Relaxed crystal structures

Sc2TaPt9 (P4/mmm), relaxed in r2SCAN:
{"group": "P4/mmm", "cell": {"a": 3.977, "c": 11.916}, "sites": [["Sc", "2g", 0, 0, 0.3373], ["Ta", "1a", 0, 0, 0], ["Pt", "1c", 0.5, 0.5, 0], ["Pt", "2e", 0, 0.5, 0.5], ["Pt", "2h", 0.5, 0.5, 0.3309], ["Pt", "4i", 0, 0.5, 0.1612]]}

ScPt2In (Fm-3m), relaxed in PBEsol:
{"group": "Fm-3m", "cell": {"a": 6.505}, "sites": [["Sc", "4a", 0, 0, 0], ["In", "4b", 0.5, 0.5, 0.5], ["Pt", "8c", 0.25, 0.25, 0.25]]}

ScPt2Zn (I4/mmm), relaxed in r2SCAN:
{"group": "I4/mmm", "cell": {"a": 4.102, "c": 7.431}, "sites": [["Sc", "2a", 0, 0, 0], ["Pt", "4d", 0, 0.5, 0.25], ["Zn", "2b", 0, 0, 0.5]]}

Sc4Pt3Au (Im-3m), relaxed in r2SCAN:
{"group": "Im-3m", "cell": {"a": 6.615}, "sites": [["Sc", "8c", 0.25, 0.25, 0.25], ["Pt", "6b", 0, 0.5, 0.5], ["Au", "2a", 0, 0, 0]]}

Sc4RhPt3 (Im-3m), relaxed in r2SCAN:
{"group": "Im-3m", "cell": {"a": 6.535}, "sites": [["Sc", "8c", 0.25, 0.25, 0.25], ["Pt", "6b", 0, 0.5, 0.5], ["Rh", "2a", 0, 0, 0]]}

ScPtH (P4/mmm), relaxed in PBEsol:
{"group": "P4/mmm", "cell": {"a": 3.181, "c": 3.684}, "sites": [["Sc", "1a", 0, 0, 0], ["Pt", "1d", 0.5, 0.5, 0.5], ["H", "1c", 0.5, 0.5, 0]]}

Sc3TiPt4 (Im-3m), relaxed in PBEsol:
{"group": "Im-3m", "cell": {"a": 6.455}, "sites": [["Pt", "8c", 0.25, 0.25, 0.25], ["Sc", "6b", 0, 0.5, 0.5], ["Ti", "2a", 0, 0, 0]]}
